Relaxed surfaces of Bi3GeCrVO12 (P21/m)

Miller indices refer to the conventional cell with roughly a = 15.5 Å, b = 7.3 Å, c = 4.8 Å, beta = 97.1°. A slab's termination, or an adsorbate's site, needn't be the most stable one. Unless it was free, the lattice is the bulk crystal's, which may come from another functional.

A (010) slab (12 Bi, 4 Cr, 4 Ge, 48 O and 4 V atoms), relaxed in r2SCAN:
72
Lattice="4.8646 0 0 1.9138 15.3394 0 0 0 28.1447" pbc="T T F"
O 5.466 11.389 7.26
O 3.94 1.012 7.389
O 4.668 6.148 7.363
Cr 4.907 12.167 8.546
V 4.164 7.07 8.622
O 2.47 7.317 8.602
O 4.781 8.712 8.648
O 3.302 12.091 8.611
O 5.369 13.749 8.601
Bi 2.321 15.184 8.638
Ge 3.238 1.941 8.679
O 1.491 2.033 8.735
Bi 1.88 9.503 8.738
O 3.721 3.628 8.807
Bi 0.83 4.312 8.767
O 5.587 11.267 9.854
O 3.966 0.947 9.985
O 4.716 6.085 9.985
O 1.988 9.134 10.874
O 2.586 14.433 10.922
O 1.152 3.953 10.986
Bi 5.618 11.112 12.122
O 2.769 11.721 12.128
O 5.02 13.265 12.146
O 1.907 6.563 12.23
O 4.194 7.969 12.223
V 2.507 8.19 12.229
Ge 3.269 13.398 12.171
Bi 4.183 0.265 12.271
O 1.263 1.516 12.259
Cr 1.768 3.074 12.28
O 3.371 3.069 12.267
Bi 4.762 5.811 12.25
O 2.619 14.331 13.513
O 1.199 3.884 13.595
O 2.01 9.085 13.561
O 5.579 11.455 14.55
O 4.159 1.009 14.631
O 4.768 6.255 14.584
V 4.272 7.149 15.916
O 2.585 7.37 15.921
O 4.872 8.777 15.914
Bi 2.016 9.529 15.894
O 3.407 12.27 15.878
Cr 5.01 12.265 15.865
O 5.515 13.824 15.886
Bi 2.595 15.075 15.873
Ge 3.51 1.941 15.973
O 1.758 2.075 15.998
O 4.01 3.619 16.016
Bi 1.16 4.227 16.023
O 4.192 0.906 17.223
O 5.627 11.386 17.158
O 4.79 6.205 17.27
O 2.062 9.254 18.16
O 2.812 14.393 18.16
O 1.192 4.073 18.291
O 3.058 11.712 19.338
Bi 4.898 5.837 19.407
Bi 5.948 11.028 19.378
O 5.287 13.307 19.41
Bi 4.458 0.156 19.507
O 1.41 1.591 19.544
O 3.476 3.248 19.533
O 1.997 6.628 19.496
O 4.308 8.022 19.543
V 2.615 8.269 19.523
Ge 3.54 13.398 19.466
Cr 1.872 3.172 19.599
O 2.111 9.192 20.782
O 2.838 14.327 20.756
O 1.312 3.95 20.885

A (100) slab (6 Bi, 2 Cr, 2 Ge, 24 O and 2 V atoms), relaxed in r2SCAN with the first 12 atoms held:
36
Lattice="4.8646 0 0 0 7.2727 0 0 0 28.3115" pbc="T T F"
Bi 0.626 1.818 11.791
O 0.729 4.157 12.51
O 0.729 6.752 12.51
O 3.561 1.818 13.04
Ge 1.401 5.455 13.49
O 3.15 5.455 13.614
O 1.462 1.818 14.605
Cr 3.065 1.818 14.606
O 0.898 5.455 15.168
O 3.659 0.515 15.447
O 3.659 3.121 15.447
Bi 3.752 5.455 15.785
Bi 1.222 1.818 7.345
O 1.303 4.096 7.551
O 1.303 6.813 7.551
O 4.033 1.818 7.841
Cr 1.792 5.455 8.367
O 3.381 5.455 8.509
O 1.78 1.818 9.388
Ge 3.539 1.818 9.525
O 1.226 5.455 9.93
O 4.178 0.524 10.514
O 4.178 3.112 10.514
Bi 4.268 5.455 11.209
Bi 0.105 1.818 17.441
O 0.099 4.13 17.763
O 0.099 6.779 17.763
O 3.004 1.818 18.202
V 0.62 5.455 18.664
O 2.341 5.455 18.865
O 0.703 1.818 19.528
V 2.388 1.818 19.846
O 0.049 5.455 20.316
O 2.808 0.42 20.707
O 2.808 3.217 20.707
Bi 2.87 5.455 20.922

A (30-1) slab (18 Bi, 6 Cr, 6 Ge, 72 O and 6 V atoms), relaxed in r2SCAN with the first 40 atoms held:
108
Lattice="7.2727 0 0 0 19.9018 0 0 0 25.7134" pbc="T T F"
O 1.818 6.53 10.891
O 1.818 13.14 10.935
O 5.455 16.06 11.029
O 5.455 2.768 11.073
O 5.455 9.574 11.232
O 1.818 2.587 11.755
O 1.818 9.499 12.026
O 1.818 15.874 12.023
O 4.152 0.851 12.531
O 6.757 0.851 12.531
Cr 5.455 1.877 12.452
Bi 5.455 5.6 12.539
V 5.455 15.175 12.528
Bi 1.818 0.531 12.674
Ge 5.455 8.6 12.689
O 4.117 14.141 12.713
O 6.792 14.141 12.713
O 4.157 7.417 12.796
O 6.752 7.417 12.796
Bi 5.455 18.449 12.767
O 0.521 4.981 12.918
O 3.116 4.981 12.918
Bi 1.818 13.85 12.946
Ge 1.818 3.797 13.025
Bi 5.455 11.867 13.039
O 0.48 18.158 13
O 3.156 18.158 13
Bi 1.818 6.797 13.174
O 0.515 11.547 13.183
O 3.121 11.547 13.183
V 1.818 17.124 13.186
Cr 1.818 10.521 13.261
O 5.455 2.899 13.688
O 5.455 16.425 13.69
O 5.455 9.81 13.958
O 1.818 2.824 14.481
O 1.818 9.63 14.641
O 1.818 16.239 14.684
O 5.455 5.867 14.822
O 5.455 19.159 14.779
O 5.455 19.627 7.483
O 5.455 13.146 7.603
O 5.455 6.801 7.756
O 1.818 19.335 8.023
O 1.818 6.237 8.33
O 1.818 12.816 8.294
Cr 5.455 18.813 8.844
Bi 5.455 2.462 8.882
Ge 5.455 5.544 8.915
V 5.455 12.138 8.913
O 4.165 4.301 8.969
O 6.744 4.301 8.969
O 4.023 11.149 9.002
O 6.886 11.149 9.002
Bi 5.455 15.187 9.017
O 4.102 17.815 8.974
O 6.807 17.815 8.974
Ge 1.818 0.782 9.114
O 0.543 1.976 9.12
O 3.093 1.976 9.12
Bi 5.455 8.56 9.191
O 0.483 15.106 9.226
O 3.154 15.106 9.226
O 0.516 8.39 9.351
O 3.121 8.39 9.351
V 1.818 14.1 9.409
Bi 1.818 17.706 9.364
Cr 1.818 7.369 9.464
Bi 1.818 11.008 9.508
Bi 1.818 3.793 9.621
O 5.455 0.022 10.038
O 5.455 13.345 10.186
O 5.455 6.592 10.365
O 1.818 19.645 10.618
O 5.455 12.655 15.096
O 1.818 5.806 15.349
O 1.818 18.954 15.528
O 1.818 12.375 15.675
Bi 5.455 8.604 16.092
Bi 5.455 1.389 16.206
Cr 5.455 5.028 16.25
Bi 5.455 14.594 16.349
V 5.455 18.199 16.305
O 4.152 4.008 16.362
O 6.757 4.008 16.362
Bi 1.818 3.838 16.523
O 4.119 17.193 16.487
O 6.79 17.193 16.487
O 4.18 10.421 16.593
O 6.729 10.421 16.593
Ge 5.455 11.615 16.6
O 0.387 1.249 16.711
O 3.25 1.249 16.711
O 0.528 8.096 16.745
O 3.108 8.096 16.745
O 0.465 14.484 16.739
O 3.171 14.484 16.739
Bi 1.818 17.113 16.696
V 1.818 0.26 16.8
Ge 1.818 6.853 16.798
Bi 1.818 9.935 16.831
Cr 1.818 13.487 16.869
O 5.455 6.161 17.384
O 5.455 19.484 17.419
O 5.455 12.964 17.69
O 1.818 5.597 17.958
O 1.818 19.154 18.11
O 1.818 12.673 18.231

A (201) slab (18 Bi, 6 Cr, 6 Ge, 72 O and 6 V atoms), relaxed in r2SCAN:
108
Lattice="7.2727 0 0 0 19.2577 0 0 0 29.8449" pbc="T T F"
O 1.818 0.488 7.186
O 1.818 16.944 8.105
Ge 1.818 18.684 8.466
O 1.818 12.325 8.932
Bi 1.818 15.356 9.358
O 1.818 9.593 9.524
O 4.141 15.455 9.548
O 6.768 15.455 9.548
O 0.521 18.877 9.76
O 3.115 18.877 9.76
V 1.818 11.257 10.135
Bi 5.455 19.252 10.276
O 1.818 4.731 10.395
Cr 5.455 15.68 10.479
Bi 1.818 7.816 10.563
O 1.818 2.139 10.887
O 4.069 7.918 11.021
O 6.841 7.918 11.021
O 5.455 17.245 11.121
O 0.469 11.521 11.224
O 3.168 11.521 11.224
O 1.818 16.574 11.183
Cr 1.818 3.63 11.54
Bi 1.818 19.124 11.473
Bi 5.455 11.962 11.67
O 5.455 14.622 11.712
V 5.455 8.295 11.904
O 4.178 0.53 12.046
O 6.731 0.53 12.046
O 1.818 13.973 12.009
O 1.818 8.87 12.49
O 5.455 9.957 12.464
O 0.49 3.856 12.554
O 3.147 3.856 12.554
Ge 1.818 15.601 12.636
Bi 5.455 4.262 13.073
Bi 1.818 12.23 13.14
Ge 5.455 0.787 13.231
O 5.455 7.442 13.424
O 1.818 6.34 13.518
O 4.181 12.511 13.535
O 6.728 12.511 13.535
O 0.517 15.916 13.778
O 3.119 15.916 13.778
V 1.818 7.985 13.925
O 1.818 1.59 14.016
O 5.455 2.403 13.963
Bi 5.455 16.615 14.264
Cr 5.455 12.827 14.618
O 5.455 19.005 14.641
Bi 1.818 4.522 14.699
O 1.818 18.283 14.677
O 4.151 4.924 14.876
O 6.758 4.924 14.876
O 0.514 8.451 14.969
O 3.122 8.451 14.969
Bi 5.455 8.854 15.146
Cr 1.818 0.548 15.227
O 1.818 13.628 15.204
O 5.455 14.35 15.168
Bi 1.818 16.018 15.581
O 5.455 11.785 15.829
V 5.455 5.39 15.92
O 1.818 10.972 15.882
O 4.153 16.717 16.067
O 6.756 16.717 16.067
O 0.545 0.864 16.31
O 3.092 0.864 16.31
O 5.455 7.035 16.327
O 1.818 5.933 16.42
Ge 1.818 12.588 16.614
Bi 5.455 1.146 16.704
Bi 1.818 9.114 16.772
Ge 5.455 17.032 17.208
O 4.126 9.52 17.291
O 6.783 9.52 17.291
O 1.818 3.418 17.381
O 5.455 4.506 17.355
O 0.542 12.845 17.799
O 3.094 12.845 17.799
O 5.455 18.66 17.836
V 1.818 5.08 17.941
O 1.818 18.011 18.133
Bi 1.818 1.414 18.175
Cr 5.455 9.745 18.305
Bi 5.455 13.51 18.371
O 4.105 1.854 18.621
O 6.804 1.854 18.621
O 1.818 15.388 18.724
O 5.455 16.059 18.662
O 0.432 5.457 18.824
O 3.204 5.457 18.824
O 5.455 11.236 18.958
Bi 5.455 5.559 19.282
O 5.455 8.644 19.45
Cr 1.818 16.953 19.366
Bi 1.818 13.382 19.569
V 5.455 2.119 19.71
O 4.157 13.756 20.085
O 6.752 13.756 20.085
O 5.455 3.782 20.32
O 0.505 17.178 20.297
O 3.132 17.178 20.297
Bi 5.455 17.277 20.487
O 5.455 1.051 20.913
Ge 5.455 13.949 21.379
O 5.455 15.69 21.74
O 5.455 12.887 22.659

A (31-1) slab (24 Bi, 8 Cr, 8 Ge, 96 O and 8 V atoms), relaxed in r2SCAN with the first 58 atoms held:
144
Lattice="8.7497 0 0 1.6999 18.6113 0 0 0 28.1822" pbc="T T F"
O 1.824 11.236 11.634
Bi 7.512 7.713 11.671
Ge 3.99 16.911 11.741
O 8.213 17.41 11.672
O 4.035 5.137 11.814
Bi 1.163 1.081 11.874
V 6.25 10.736 11.884
Cr 8.557 4.549 11.951
O 4.695 18.444 12.24
O 7.075 12.154 12.332
O 7.185 14.97 12.371
O 0.56 5.931 12.478
O 9.42 8.747 12.517
O 3.05 2.458 12.609
Cr 7.938 16.353 12.899
Bi 4.882 1.209 12.976
V 1.495 10.165 12.965
O 3.71 15.764 13.036
Ge 3.755 3.99 13.109
O 8.281 3.491 13.177
O 5.921 9.665 13.216
Bi 8.983 13.188 13.178
Bi 2.448 6.988 13.42
O 9.351 15.791 13.565
O 2.894 9.589 13.743
O 5.207 3.275 13.798
O 2.258 18.275 13.945
O 9.304 11.145 13.999
O 7.046 17.108 13.997
O 2.783 4.916 14.237
O 6.744 6.083 14.185
O 4.486 12.046 14.183
O 6.883 1.305 14.384
O 2.146 13.602 14.439
O 4.439 7.4 14.617
Bi 2.593 16.203 14.762
O 3.809 1.088 15.005
Bi 4.807 10.003 15.004
O 7.869 13.526 14.966
Ge 8.335 0.589 15.073
O 1.33 7.427 15.147
Bi 7.208 3.37 15.207
V 3.545 13.026 15.217
Cr 5.852 6.838 15.284
O 0.291 2.122 15.573
O 4.37 14.444 15.665
O 4.48 17.26 15.704
O 6.605 8.221 15.811
O 6.715 11.037 15.85
O 9.095 4.747 15.942
Cr 3.533 0.031 16.231
Bi 2.177 3.499 16.308
V 7.54 12.455 16.298
Ge 1.05 6.28 16.441
O 9.756 18.054 16.368
O 5.577 5.781 16.51
O 3.217 11.955 16.548
Bi 6.278 15.478 16.511
O 7.682 13.295 7.341
O 3.26 1.458 7.535
O 1.032 7.257 7.51
O 5.377 15.308 7.648
O 7.573 8.937 7.855
O 0.991 2.716 7.966
Ge 6.783 14.488 8.241
O 1.923 15.097 8.393
V 8.955 8.391 8.493
O 4.287 9.073 8.539
Cr 2.387 2.266 8.589
O 6.35 3.014 8.643
Bi 7.932 11.662 8.705
Bi 5.684 17.183 8.755
Bi 1.465 5.525 8.883
O 1.038 9.908 8.891
O 7.483 15.983 8.945
O 3.123 3.788 9.032
O 5.779 0.022 9.171
O 3.237 6.509 9.301
O 9.737 12.665 9.282
Cr 1.864 14.109 9.627
Ge 6.379 1.646 9.671
O 6.533 13.361 9.664
V 4.159 7.962 9.75
Bi 2.898 10.732 9.797
Bi 9.337 17.436 9.773
O 2.204 1.259 9.917
O 8.759 7.316 9.937
Bi 5.137 4.429 9.973
O 3.392 13.592 10.067
O 7.898 0.941 10.284
O 5.672 7.47 10.368
O 5.027 16.046 10.589
O 0.738 3.853 10.816
O 7.25 9.836 10.839
O 9.893 14.908 10.828
O 3.232 8.882 10.896
O 5.401 2.403 10.98
O 2.534 17.592 11.037
O 4.898 11.389 11.075
O 7.157 5.097 11.281
Bi 5.291 13.781 11.373
Bi 8.499 9.41 16.809
O 6.633 18.094 16.901
O 2.506 5.599 17.145
O 8.892 11.802 17.107
O 6.69 2.177 17.202
O 6.54 13.355 17.343
O 1.808 14.309 17.287
O 2.603 0.726 17.366
O 3.897 8.283 17.354
O 8.763 7.145 17.593
O 8.118 15.721 17.815
O 4.192 3.639 17.898
O 1.648 9.599 18.115
Bi 6.953 0.151 18.209
O 5.031 15.875 18.245
O 1.136 3.321 18.265
Bi 4.453 5.755 18.41
Bi 2.142 12.459 18.386
V 9.631 15.229 18.432
Ge 5.711 2.933 18.511
O 7.257 9.83 18.518
Cr 3.176 9.082 18.555
O 4.053 10.526 18.9
O 1.803 16.682 18.881
O 6.311 4.558 19.011
O 0.218 0.792 19.151
O 6.307 7.208 19.237
O 4.003 13.283 19.291
Bi 3.575 17.666 19.299
Bi 8.106 6.008 19.427
O 5.74 1.566 19.539
Bi 5.858 11.529 19.477
Cr 0.953 2.314 19.593
O 9.503 14.118 19.643
V 4.835 14.8 19.69
O 3.117 8.094 19.79
Ge 7.007 8.703 19.941
O 2.349 1.864 20.216
O 6.217 14.254 20.327
O 8.413 7.883 20.534
O 8.83 3.121 20.648
O 4.008 15.934 20.672
O 6.108 9.896 20.841

A (10-1) slab (18 Bi, 6 Cr, 6 Ge, 72 O and 6 V atoms), relaxed in r2SCAN:
108
Lattice="7.2727 0 0 0 15.6207 0 0 0 31.9582" pbc="T T F"
O 1.818 3.603 7.35
O 1.818 14.084 8.24
Cr 1.818 3.764 8.909
O 0.504 4.702 9.419
O 3.132 4.702 9.419
Bi 5.455 5.361 9.501
O 1.818 2.289 9.61
Ge 1.818 14.327 9.878
O 5.455 9.613 9.987
O 4.123 7.061 10.211
O 6.786 7.061 10.211
O 1.818 8.786 10.353
Bi 5.455 0.487 10.61
O 0.512 15.399 10.628
O 3.125 15.399 10.628
Bi 1.818 6.523 10.65
V 5.455 8.144 10.684
O 1.818 12.867 10.908
O 4.176 2.103 11.492
O 6.733 2.103 11.492
O 5.455 4.768 11.477
Bi 1.818 1.178 11.634
V 1.818 9.38 11.922
Ge 5.455 3.125 12.129
O 1.818 4.508 12.09
O 5.455 8.506 12.347
O 0.465 10.345 12.268
O 3.171 10.345 12.268
Bi 5.455 10.745 12.273
O 5.455 15.376 12.665
O 1.818 7.778 12.769
Bi 1.818 12.643 12.912
O 4.17 12.967 12.982
O 6.739 12.967 12.982
O 1.818 14.867 13.247
Cr 5.455 13.895 13.441
Cr 1.818 4.561 13.723
O 5.455 3.496 13.846
O 0.516 5.453 14.233
O 3.121 5.453 14.233
Bi 5.455 5.807 14.158
O 1.818 3.061 14.369
O 5.455 10.469 14.452
Ge 1.818 15.286 14.937
Bi 1.818 7.598 14.989
O 4.115 7.954 14.962
O 6.794 7.954 14.962
O 1.818 9.811 15.028
O 5.455 14.158 15.019
V 5.455 8.952 15.305
Bi 5.455 1.499 15.396
O 0.52 0.738 15.459
O 3.116 0.738 15.459
O 1.818 13.735 15.74
O 5.455 5.562 16.219
O 4.157 2.938 16.499
O 6.752 2.938 16.499
Bi 1.818 2.177 16.562
V 1.818 10.344 16.654
O 1.818 5.138 16.939
O 5.455 9.486 16.93
Ge 5.455 4.011 17.021
O 0.479 11.342 16.996
O 3.158 11.342 16.996
Bi 5.455 11.699 16.969
O 1.818 8.827 17.506
O 5.455 0.615 17.59
O 4.152 13.844 17.726
O 6.757 13.844 17.726
Bi 1.818 13.489 17.8
O 1.818 0.18 18.112
Cr 5.455 14.736 18.235
Cr 1.818 5.401 18.517
O 5.455 4.429 18.711
O 0.534 6.329 18.977
O 3.103 6.329 18.977
Bi 5.455 6.654 19.046
O 5.455 11.519 19.189
O 1.818 3.92 19.293
O 1.818 10.791 19.612
Bi 1.818 8.551 19.685
O 4.101 8.951 19.691
O 6.808 8.951 19.691
Ge 1.818 0.551 19.829
O 5.455 14.788 19.868
V 5.455 9.916 20.036
Bi 5.455 2.497 20.324
O 0.54 1.573 20.466
O 3.096 1.573 20.466
O 1.818 14.529 20.482
O 5.455 6.429 21.05
Bi 1.818 3.188 21.349
O 4.148 3.898 21.33
O 6.761 3.898 21.33
V 1.818 11.152 21.274
Bi 5.455 12.774 21.308
O 5.455 10.51 21.605
O 0.487 12.236 21.747
O 3.149 12.236 21.747
O 1.818 9.684 21.971
Ge 5.455 4.969 22.08
O 5.455 1.387 22.348
Bi 1.818 13.935 22.457
O 4.14 14.594 22.539
O 6.769 14.594 22.539
Cr 5.455 15.532 23.049
O 5.455 5.212 23.718
O 5.455 0.073 24.608

A (11-1) slab (18 Bi, 6 Cr, 6 Ge, 72 O and 6 V atoms), relaxed in r2SCAN:
108
Lattice="8.7497 0 0 -1.6406 15.5343 0 0 0 27.8334" pbc="T T F"
Bi 7.775 4.003 7.639
O 6.164 5.461 7.642
O 3.412 2.519 7.709
O 6.747 8.279 7.758
O 0.798 2.083 7.983
O 6.592 2.27 8.13
Bi 6.71 15.427 8.441
V 6.848 6.813 8.497
Cr 2.191 2.708 8.668
O -0.24 6.223 8.692
O 2.416 13.946 8.847
O 1.946 4.374 8.925
O 5.556 13.697 9.117
O 3.959 11.501 9.429
O -0.384 14.951 9.615
O 7.752 3.893 9.804
Ge 6.835 2.334 9.877
Bi 5.77 9.392 9.858
Ge 1.14 13.872 9.894
O 6.048 7.133 9.995
O 2.475 1.939 10.098
O 7.776 0.882 10.216
Cr 4.841 12.606 10.163
O 0.361 12.343 10.347
Bi 0.937 5.602 10.424
O 1.167 7.934 10.367
O 6.122 11.614 10.778
O 7.599 9.397 10.976
O 5.575 2.462 11.062
O 3.29 6.3 11.329
O 4.091 13.295 11.414
O 1.384 14.797 11.448
O 4.414 8.999 11.541
Bi 1.403 0.622 11.602
Bi 5.221 4.695 11.552
V 0.219 8.513 11.595
Bi -0.709 11.852 12.007
O 0.839 3.543 12.063
Bi 5.01 0.232 12.335
V 4.061 7.472 12.297
O -0.205 7.007 12.401
O -1.261 13.958 12.436
O 1.067 9.65 12.528
O 3.126 1.474 12.84
O 7.135 4.468 12.758
O 5.494 6.689 12.82
O 4.085 4.222 13.238
Cr -0.26 3.611 13.254
O 1.387 12.327 13.321
O 3.141 7.976 13.648
Bi 2.963 10.161 13.589
O 8.115 2.085 13.687
O 5.072 15.072 13.786
Ge 3.883 2.633 13.927
Ge 6.566 14.178 13.906
O 5.377 1.739 14.047
O 2.335 14.726 14.147
Bi 7.486 6.65 14.245
O 7.309 8.836 14.186
O 0.313 4.485 14.512
O 6.365 12.589 14.596
Cr 1.96 13.2 14.579
O 4.955 10.122 15.014
O -1.426 15.337 14.993
O 3.315 12.343 15.076
O 0.633 7.161 15.305
O 2.961 2.853 15.398
O 1.905 9.804 15.433
Bi 7.08 1.044 15.499
V 6.389 9.339 15.536
Bi 2.408 4.959 15.826
O 0.861 13.268 15.77
Bi 1.938 0.655 16.231
V 1.481 8.298 16.238
O 6.036 7.812 16.293
Bi 5.229 12.116 16.281
O 0.316 2.014 16.386
O 6.359 3.516 16.419
O 7.16 10.511 16.504
O 4.875 14.349 16.772
O 2.851 7.415 16.857
O 4.327 5.197 17.055
Bi 0.762 11.21 17.409
O 1.339 4.468 17.486
O 0.533 8.877 17.466
O 4.314 0.395 17.618
Cr 5.609 4.205 17.67
O -0.775 14.872 17.736
O 4.402 9.679 17.838
Ge 0.56 2.939 17.939
Bi 4.679 7.419 17.975
O 2.697 12.918 18.029
Ge 3.615 14.477 17.957
O 2.084 1.861 18.219
O 6.491 5.31 18.404
O 4.894 3.114 18.716
O -0.246 12.437 18.908
O 8.034 2.866 18.986
O 1.939 10.588 19.142
Cr -0.491 14.103 19.165
V 3.601 9.998 19.337
Bi 3.74 1.385 19.392
O 3.858 14.541 19.703
O 0.902 14.728 19.851
O 3.702 8.532 20.075
O 7.038 14.292 20.125
O 4.285 11.35 20.191
Bi 2.675 12.808 20.195

A (11-1) slab (30 Bi, 10 Cr, 10 Ge, 120 O and 10 V atoms), relaxed in r2SCAN:
180
Lattice="8.7497 0 0 -1.6406 15.5343 0 0 0 35.8189" pbc="T T F"
Bi 7.658 3.961 7.511
O 3.331 2.451 7.583
O 6.068 5.419 7.595
O 6.665 8.226 7.6
O 0.723 2.044 7.901
O 6.513 2.254 8.107
V 6.8 6.799 8.378
Bi 6.703 15.367 8.447
O -0.271 6.204 8.493
Cr 2.132 2.653 8.567
O 1.923 4.329 8.832
O 2.331 13.82 8.769
O 5.497 13.714 9.202
O 3.985 11.461 9.453
O -0.423 14.845 9.638
O 7.749 3.91 9.687
Ge 6.837 2.337 9.839
O 6.103 7.151 9.922
Bi 5.795 9.413 9.851
Ge 1.129 13.785 9.897
O 2.428 1.865 9.979
O 7.802 0.905 10.18
Bi 0.829 5.562 10.234
Cr 4.828 12.573 10.223
O 1.134 7.919 10.255
O 0.402 12.273 10.468
O 6.128 11.622 10.832
O 5.603 2.494 11.041
O 7.61 9.404 10.977
O 3.33 6.356 11.31
O 1.422 14.771 11.403
Bi 5.231 4.722 11.47
V 0.25 8.509 11.523
O 4.48 9.019 11.519
O 4.03 13.222 11.471
Bi 1.424 0.574 11.576
O 0.855 3.489 11.871
Bi -0.684 11.813 12.123
O -0.186 7.016 12.341
V 4.099 7.503 12.28
Bi 5.017 0.151 12.372
O 1.106 9.633 12.469
O 7.202 4.455 12.624
O -1.159 13.941 12.552
O 3.168 1.476 12.719
O 5.528 6.667 12.789
Cr -0.183 3.613 13.105
O 4.119 4.222 13.167
O 8.235 2.103 13.616
O 3.163 7.991 13.626
O 1.256 12.255 13.608
Bi 2.92 10.199 13.678
Ge 3.884 2.622 13.837
O 5.205 15.112 13.804
Ge 6.691 14.195 14.033
O 5.344 1.696 14.07
Bi 7.489 6.612 14.143
O 2.314 14.72 14.131
O 7.162 8.775 14.2
O 0.472 4.551 14.287
O 6.436 12.614 14.728
Cr 1.965 13.229 14.738
O 4.826 10.04 15.112
O 3.362 12.414 15.126
O -1.332 15.382 15.12
O 2.879 2.953 15.234
O 0.667 7.153 15.265
Bi 7.192 1.07 15.432
Bi 2.491 5.19 15.388
O 1.817 9.784 15.462
O 6.675 4.026 15.638
V 6.231 9.219 15.564
O 1.025 13.42 16.026
V 1.517 8.258 16.241
O 5.923 7.672 16.314
Bi 2.194 0.793 16.419
Bi 5.284 12.271 16.442
O 0.377 2.098 16.61
O 7.052 10.314 16.579
O 4.41 5.033 16.681
O 2.915 7.394 16.696
O 4.969 14.513 16.656
Cr 5.84 4.233 16.987
O 1.396 4.845 17.143
O 0.59 8.702 17.601
O 4.182 0.284 17.726
O 5.592 2.753 17.655
Bi 0.226 10.885 17.74
Ge 1.069 3.239 17.757
O 7.166 12.831 17.796
O 6.624 5.257 18.023
O 2.499 2.27 18.092
Bi 4.815 7.203 18.079
Ge 3.972 14.849 18.061
O 4.45 9.386 18.217
O -0.552 15.335 18.164
O 3.644 13.243 18.676
Cr -0.799 13.855 18.832
O 2.125 10.694 19.123
O 0.631 13.055 19.138
O 6.303 0.456 19.209
O 0.072 3.575 19.163
O 6.738 7.774 19.24
Bi 4.487 1.76 19.4
Bi -0.243 5.817 19.377
O -0.882 10.416 19.505
V 3.523 9.83 19.578
O 4.015 4.668 19.793
O 7.115 14.062 20.181
V 7.559 8.869 20.255
Bi 8.239 1.483 20.387
O 3.224 8.304 20.357
Bi 2.55 12.898 20.431
O 4.374 10.935 20.554
O 2.161 15.135 20.585
O 6.372 2.706 20.699
O 1.678 5.674 20.692
O 0.214 8.048 20.707
Cr 3.075 4.859 21.081
O 7.354 5.474 21.091
O 4.568 13.537 21.532
O 6.628 9.313 21.619
O 1.337 0.858 21.749
O 2.727 3.368 21.688
Bi 6.301 11.476 21.676
Ge 7.099 3.893 21.786
O -0.164 2.976 22.015
Ge 1.156 15.466 21.982
Bi 2.12 7.889 22.141
O 7.196 0.451 22.203
O 3.784 5.833 22.211
O 1.877 10.097 22.193
O 0.922 13.866 22.652
Cr 5.223 14.475 22.714
O -0.488 11.421 23.03
O 3.513 1.077 23.1
O 6.588 13.633 23.195
O 6.2 4.147 23.267
O 3.935 8.454 23.35
Bi 1.664 2.402 23.447
V 0.942 10.584 23.539
O 5.227 11.072 23.478
Bi 5.725 6.275 23.696
O 4.186 14.599 23.948
Bi 5.257 1.98 24.243
O 1.01 4.866 24.348
O 0.561 9.069 24.3
V 4.791 9.579 24.296
Bi -0.191 13.366 24.349
O 3.618 3.317 24.416
O 1.711 11.732 24.509
O 1.077 0.059 24.778
O 6.18 8.684 24.842
O 7.662 6.466 24.987
O 4.638 5.815 25.351
O 7.629 1.649 25.638
Cr 0.212 5.515 25.595
O 3.906 10.169 25.564
Bi 4.212 12.526 25.585
O 4.253 0.689 25.84
Ge 3.911 4.303 25.922
O -1.062 10.937 25.896
Ge 8.594 0.216 25.98
Bi -0.755 8.675 25.968
O 6.041 14.178 26.132
O 5.463 3.243 26.181
O 1.056 6.627 26.366
O -0.457 4.374 26.617
O 3.117 13.758 26.987
O 2.709 4.268 27.05
O 5.312 11.884 27.326
Cr 2.909 15.435 27.252
Bi 7.087 2.721 27.372
V 6.99 11.289 27.441
O 0.168 0.3 27.712
O 5.958 0.51 27.918
O 3.35 0.102 28.236
O 7.125 9.862 28.219
O -1.028 12.669 28.224
Bi 6.132 14.127 28.308
